Relaxed structures: Pm-3m NbO(110) on P-3m1 CaMg2Bi2(0001)

4 cells of NbO(110) on 5 of CaMg2Bi2(0001), with [001] along [1-100]; the film is strained by −0.6% and −2.6% in the plane and +1.1% along its normal. The learned potential PET-MAD placed the film on the substrate, for up to three pairs of terminations. DFT then relaxed up to 6 Å on each side of the interface, with the rest of the substrate held and the rest of the film rigid, and the same atoms of each slab alone.

The interface (30 Bi, 15 Ca, 30 Mg, 48 Nb and 48 O atoms), relaxed in r2SCAN+rVV10:
171
Lattice="0 8.1997 0 -11.8353 -4.0998 0 0 0 48" pbc="T T F"
Mg -9.469 -2.73 6.74
Mg -7.102 1.37 6.74
Mg -2.368 1.37 6.74
Mg -4.735 5.47 6.74
Mg -0.001 5.47 6.74
Bi -7.1 -1.364 7.36
Bi -9.467 2.736 7.36
Bi -4.733 2.736 7.36
Bi 0.001 2.736 7.36
Bi -2.366 6.836 7.36
Ca -11.83 -4.098 9.328
Ca -9.463 0.002 9.328
Ca -4.729 0.002 9.328
Ca -7.096 4.101 9.328
Ca -2.362 4.101 9.328
Bi -9.468 -2.733 11.188
Bi -7.101 1.367 11.188
Bi -2.367 1.367 11.188
Bi -4.734 5.467 11.188
Bi 0 5.466 11.188
Mg -7.101 -1.367 12.181
Mg -9.468 2.733 12.181
Mg -4.734 2.733 12.181
Mg 0 2.733 12.181
Mg -2.367 6.833 12.181
Mg -9.468 -2.733 14.15
Mg -7.101 1.367 14.15
Mg -2.367 1.367 14.15
Mg -4.734 5.467 14.15
Mg 0 5.466 14.15
Bi -7.101 -1.367 15.143
Bi -9.468 2.733 15.143
Bi -4.734 2.733 15.143
Bi 0 2.733 15.143
Bi -2.367 6.833 15.143
Ca -9.468 0 16.991
Ca -4.734 0 16.991
Ca 0 0 16.991
Ca -7.101 4.1 16.991
Ca -2.367 4.1 16.991
Bi -9.468 -2.733 18.838
Bi -7.101 1.367 18.838
Bi -2.367 1.367 18.838
Bi -4.734 5.467 18.838
Bi 0 5.466 18.838
Mg -7.101 -1.367 19.832
Mg -9.468 2.733 19.832
Mg -4.734 2.733 19.832
Mg 0 2.733 19.832
Mg -2.367 6.833 19.832
Mg -9.468 -2.733 21.801
Mg -7.101 1.367 21.801
Mg -2.367 1.367 21.801
Mg -4.734 5.467 21.801
Mg 0 5.466 21.801
Bi -7.108 -1.364 22.802
Bi -9.455 2.733 22.795
Bi -4.719 2.735 22.824
Bi -0.002 2.736 22.789
Bi -2.384 6.832 22.8
Ca -0.009 8.154 24.557
Ca -4.801 -0.007 24.676
Ca -9.519 0.06 24.657
Ca -7.045 4.106 24.657
Ca -2.3 4.167 24.676
Bi -9.487 -2.678 26.268
Bi -2.272 1.416 26.348
Bi -7.091 1.41 26.693
Bi -4.856 5.584 26.697
Bi -0.012 5.277 26.868
Mg -9.547 2.855 27.001
Mg -2.314 6.955 27.181
Mg -4.645 2.823 27.282
Mg -7.323 -1.245 27.626
Mg -11.739 -1.663 27.879
O -9.374 3.046 28.991
O -3.518 3.036 28.976
O -2.968 -1.014 29.075
O -8.697 -1.03 29.157
Nb -9.034 -3.111 29.292
Nb -9.017 0.983 29.336
Nb -2.89 1.05 29.356
Nb -3.121 5.08 29.351
Nb -10.321 -1.064 30.59
Nb -4.381 -0.977 30.613
O -7.537 5.03 30.619
O -1.612 5.059 30.648
O -1.545 1.05 30.725
O -7.521 1.099 30.653
Nb -4.476 2.989 30.783
Nb -10.393 3.068 30.757
O -6.043 -1.046 31.94
O -0.091 3.048 31.986
O -0.178 7.153 32.029
Nb -8.986 -3.092 32.102
Nb -9.004 1.004 32.086
Nb -6.071 0.99 32.111
Nb -3.092 1.005 32.14
O -6.078 3.051 32.071
Nb -6.043 5.108 32.066
Nb -3.1 5.106 32.082
Nb -0.128 5.088 32.124
O -8.977 -1.045 32.179
O -3.068 -1.044 32.171
Nb -0.098 1.011 32.187
O -9.011 3.056 32.232
O -3.073 3.058 32.238
Nb -7.424 -1.049 33.617
O -10.442 1.001 33.636
O -4.532 0.997 33.645
Nb -7.445 3.058 33.648
Nb -1.508 3.061 33.632
O -4.531 5.12 33.627
Nb -1.53 7.155 33.641
O -10.422 -3.084 33.657
O -8.944 -1.044 35.12
O -5.985 -1.039 35.128
O -3.026 -1.044 35.12
Nb -8.93 1.005 35.109
Nb -5.986 1.01 35.126
Nb -3.012 1.005 35.109
Nb -0.068 1.01 35.126
O -8.944 3.056 35.12
O -5.985 3.061 35.128
O -3.026 3.056 35.12
O -0.067 3.061 35.128
Nb -8.93 5.105 35.109
Nb -5.986 5.11 35.126
Nb -3.012 5.105 35.109
Nb -0.068 5.11 35.126
O -0.067 7.161 35.128
Nb -10.389 -1.053 36.619
Nb -4.471 -1.053 36.619
O -7.493 1.006 36.636
O -1.576 1.006 36.636
Nb -10.389 3.047 36.619
Nb -4.471 3.047 36.619
O -7.493 5.106 36.636
O -1.576 5.106 36.636
O -6.091 -1.044 37.961
O -6.091 3.056 37.961
O -0.173 3.056 37.961
O -0.173 7.156 37.961
Nb -8.998 -3.088 38.163
Nb -8.998 1.012 38.163
Nb -6.04 1.006 38.172
Nb -3.08 1.012 38.163
Nb -0.123 1.006 38.172
Nb -6.04 5.106 38.172
Nb -3.08 5.112 38.163
Nb -0.123 5.106 38.172
O -9.078 -1.038 38.313
O -3.16 -1.038 38.313
O -9.078 3.062 38.313
O -3.16 3.062 38.313
Nb -7.366 -1.052 39.524
Nb -7.366 3.048 39.524
Nb -1.449 3.048 39.524
Nb -1.449 7.148 39.524
O -10.438 -3.093 39.646
O -10.438 1.007 39.646
O -4.52 1.007 39.646
O -4.52 5.107 39.646
Nb -6.045 1.008 40.839
Nb -0.128 1.008 40.839
Nb -6.045 5.108 40.839
Nb -0.128 5.108 40.839
O -6.354 -1.044 41.297
O -6.354 3.056 41.297
O -0.436 3.056 41.297
O -0.436 7.156 41.297

The strained slab of Pm-3m NbO(110) alone (48 Nb and 48 O atoms), relaxed in r2SCAN+rVV10:
96
Lattice="0 8.1997 0 -11.8353 -4.0998 0 0 0 25.6" pbc="T T F"
O -9.333 -1.058 6.663
O -3.415 -1.058 6.663
O -9.333 3.042 6.663
O -3.415 3.042 6.663
Nb -9.069 -3.111 7.07
Nb -9.069 0.989 7.07
Nb -3.151 0.989 7.07
Nb -3.151 5.089 7.07
O -7.568 0.999 8.282
O -1.65 0.999 8.282
O -7.568 5.099 8.282
O -1.65 5.099 8.282
Nb -10.43 -1.053 8.401
Nb -4.512 -1.053 8.401
Nb -10.43 3.047 8.401
Nb -4.512 3.047 8.402
O -6.146 -1.057 9.685
O -6.146 3.043 9.685
O -0.228 3.043 9.685
O -0.228 7.143 9.685
Nb -9.072 -3.104 9.764
Nb -9.072 0.996 9.764
Nb -6.086 0.995 9.765
Nb -3.154 0.996 9.764
Nb -0.168 0.995 9.765
Nb -6.086 5.094 9.765
Nb -3.154 5.096 9.764
Nb -0.168 5.094 9.765
O -9.036 -1.054 9.873
O -3.118 -1.054 9.873
O -9.036 3.046 9.873
O -3.118 3.046 9.873
O -10.494 -3.095 11.307
Nb -7.491 -1.052 11.322
O -10.494 1.005 11.307
O -4.576 1.005 11.307
Nb -7.491 3.048 11.322
Nb -1.574 3.048 11.322
O -4.576 5.104 11.307
Nb -1.574 7.148 11.322
Nb -8.984 -3.102 12.786
O -8.998 -1.051 12.797
O -3.08 -1.051 12.797
O -6.039 -1.046 12.804
Nb -8.984 0.998 12.786
Nb -6.04 1.003 12.803
Nb -3.066 0.998 12.786
Nb -0.122 1.003 12.803
O -8.998 3.049 12.797
O -3.08 3.049 12.797
O -6.039 3.054 12.804
O -0.121 3.054 12.804
Nb -6.04 5.103 12.803
Nb -3.066 5.098 12.786
Nb -0.122 5.103 12.803
O -0.121 7.154 12.804
Nb -10.443 -1.06 14.296
Nb -4.526 -1.06 14.296
O -7.548 0.999 14.313
O -1.63 0.999 14.313
Nb -10.443 3.04 14.296
Nb -4.526 3.04 14.296
O -7.548 5.099 14.313
O -1.63 5.099 14.313
O -6.145 -1.051 15.638
O -6.145 3.049 15.638
O -0.228 3.049 15.638
O -0.228 7.149 15.638
Nb -9.052 -3.095 15.84
Nb -9.052 1.005 15.84
Nb -6.095 0.999 15.849
Nb -3.134 1.005 15.84
Nb -0.177 0.999 15.849
Nb -6.095 5.099 15.849
Nb -3.134 5.104 15.84
Nb -0.177 5.098 15.849
O -9.132 -1.045 15.99
O -3.214 -1.045 15.99
O -9.132 3.055 15.99
O -3.214 3.055 15.99
Nb -7.421 -1.059 17.201
Nb -7.421 3.041 17.201
Nb -1.503 3.041 17.201
Nb -1.503 7.141 17.201
O -10.492 -3.1 17.323
O -10.492 1 17.323
O -4.574 1 17.323
O -4.574 5.1 17.323
Nb -6.1 1.001 18.516
Nb -0.182 1.001 18.516
Nb -6.1 5.101 18.516
Nb -0.182 5.101 18.516
O -6.408 -1.051 18.974
O -6.408 3.049 18.974
O -0.49 3.049 18.974
O -0.49 7.149 18.974
